Relaxed structures from a DFT study of these cases:
- (ethylcyclopentadienyl)(pyrrolyl)ruthenium adsorbed on AlN(0001), with NH2 on three in four of the top Al atoms and NH3 on the rest
- the reaction N-H* + Ru(EtCp)(NC4H4) → N-Ru(EtCp)* + pyrrole (Ru(EtCp)(NC4H4) = (ethylcyclopentadienyl)(pyrrolyl)ruthenium) on AlN(0001), with NH2 on three in four of the top Al atoms and NH3 on the rest
- the reaction N-H* + Ru(EtCp)(NC4H4) → N-Ru(NC4H4)* + EtCpH (Ru(EtCp)(NC4H4) = (ethylcyclopentadienyl)(pyrrolyl)ruthenium) on AlN(0001), with NH2 on three in four of the top Al atoms and NH3 on the rest

They can include metastable forms and reference structures, such as a clean host or a free molecule. Learned potentials proposed many of the starting structures, and made any amorphous part.

A slab (Al48C11H49N61Ru), relaxed in r2SCAN+rVV10 with the first 57 atoms held:
170
Lattice="10.7517 0 0 -5.3759 9.3113 0 0 0 32.5" pbc="T T F"
H 1.787 0.009 6
H -0.886 1.552 6
H 1.786 3.095 6
H 7.163 3.113 6
H 4.49 4.656 6
H 1.787 6.216 6
H 7.163 6.199 6
H -0.885 7.759 6
H 1.787 9.303 6
N 7.169 0.002 7.022
N 4.48 1.552 7.023
N 9.854 1.552 7.022
N 1.793 3.106 7.022
N 7.169 3.103 7.022
N -0.896 4.656 7.023
N 4.478 4.656 7.022
N -3.583 6.209 7.023
N 1.793 6.206 7.022
N -0.897 7.76 7.023
N 4.48 7.759 7.023
N -3.583 9.31 7.023
Al 3.621 0.063 7.587
Al 0.896 1.552 7.617
Al 6.199 1.552 7.587
Al 3.62 3.04 7.587
Al -1.755 3.167 7.587
Al 0.823 4.656 7.587
Al 6.272 4.656 7.617
Al -1.755 6.144 7.587
Al 3.62 6.271 7.587
Al 0.896 7.76 7.617
Al 6.199 7.759 7.587
Al 3.621 9.248 7.587
N 3.584 0 9.482
N 8.96 0 9.482
N 0.896 1.552 9.482
N 6.272 1.552 9.482
N -1.792 3.104 9.482
N 3.584 3.104 9.482
N 0.896 4.656 9.482
N 6.272 4.656 9.482
N -1.792 6.208 9.482
N 3.584 6.208 9.482
N -4.48 7.759 9.482
N 0.896 7.759 9.482
Al 1.792 0 10.07
Al 7.168 0 10.07
Al -0.896 1.552 10.07
Al 4.48 1.552 10.07
Al 1.792 3.104 10.07
Al 7.168 3.104 10.07
Al -0.896 4.656 10.07
Al 4.48 4.656 10.07
Al -3.584 6.208 10.07
Al 1.792 6.208 10.07
Al -0.896 7.759 10.07
Al 4.48 7.759 10.07
N -0.892 1.555 11.949
N 1.789 3.092 11.949
N 7.168 3.111 11.945
N 1.798 6.211 11.941
N 7.158 6.202 11.949
N -0.895 7.761 11.94
N 1.786 0.006 11.956
N 4.481 1.551 11.955
N -0.896 4.656 11.96
N 4.486 4.655 11.954
N 4.48 7.762 11.965
N 1.795 9.309 11.955
Al 8.966 0.014 12.571
Al 0.887 1.552 12.598
Al 6.28 1.56 12.556
Al 3.58 3.107 12.559
Al 8.954 3.095 12.563
Al 6.274 4.649 12.594
Al 0.912 4.657 12.55
Al -1.803 6.218 12.55
Al 3.584 6.201 12.57
Al -4.473 7.758 12.568
Al 0.893 7.752 12.565
Al -1.796 9.306 12.558
N 6.284 1.567 14.433
N 3.58 3.099 14.436
N 8.954 3.102 14.448
N 0.919 4.66 14.419
N -1.811 6.221 14.421
N 0.885 7.741 14.43
N -1.797 9.306 14.441
N 8.972 0.024 14.463
N 0.871 1.553 14.49
N 6.279 4.639 14.48
N 3.593 6.2 14.458
N -4.472 7.761 14.454
Al -0.888 4.67 14.902
Al 4.485 1.549 14.954
Al 4.477 7.764 14.97
Al 1.779 9.295 15.018
Al 1.791 0.008 15.078
Al 1.792 3.104 15.075
Al 7.184 3.102 15.117
Al 4.482 4.635 15.1
Al 1.8 6.211 15.089
Al 7.16 6.202 15.084
Al -0.894 7.753 15.073
Al 9.83 1.582 15.154
N -0.787 4.733 16.78
N 1.619 9.256 16.815
N 1.683 0.02 16.938
N 4.492 1.508 16.892
N 1.689 3.205 16.918
N 4.55 4.489 16.947
N 1.851 6.131 16.932
N 7.039 6.158 16.921
N -0.928 7.599 16.913
N 4.577 7.799 16.91
N 7.167 2.978 17.035
N -0.985 1.753 17.079
H 0.057 4.247 17.099
H -0.732 5.726 17.062
H 5.421 8.368 17.143
H 5.317 0.94 17.172
H 3.648 1.057 17.237
H 6.885 2.012 17.178
H 4.555 2.479 17.238
H 1.861 4.177 17.201
H 1.517 8.34 17.233
H -0.088 2.206 17.293
H 6.352 3.503 17.349
H -1.552 4.278 17.31
H 4.774 6.859 17.252
H -1.807 7.307 17.32
H 1.362 0.854 17.408
H 5.279 5.057 17.37
H 3.759 8.163 17.403
H 7.593 0.448 17.458
H 9.818 0.853 17.543
H 2.225 2.615 17.537
H 3.705 4.563 17.494
H 7.415 5.392 17.466
H 2.676 6.361 17.461
H 1.063 6.479 17.464
H -3.723 6.983 17.501
H -2.993 8.886 17.516
H -0.429 8.189 17.564
Ru 8.558 2.812 18.88
H -1.902 5.799 19.011
N 7.831 0.872 19.337
H 0.278 4.27 19.346
H 0.764 1.234 19.451
C -1.865 4.861 19.546
H 4.288 9.097 19.46
H 5.77 1.301 19.637
C 3.213 9.071 19.584
C 6.557 0.563 19.719
C -0.699 4.072 19.767
C 2.421 8.043 20.085
H 1.728 2.529 20.164
C 1.11 8.563 20.172
C 7.805 4.245 20.271
H 6.784 4.595 20.322
C 1.118 1.653 20.396
H 2.759 7.066 20.4
H 0.235 8.058 20.554
C -1.012 2.991 20.664
H 1.763 0.916 20.88
C 8.342 3.123 20.963
C -0.065 2.015 21.285
H -0.621 1.111 21.549
H 7.77 2.421 21.553
H 0.309 2.432 22.229
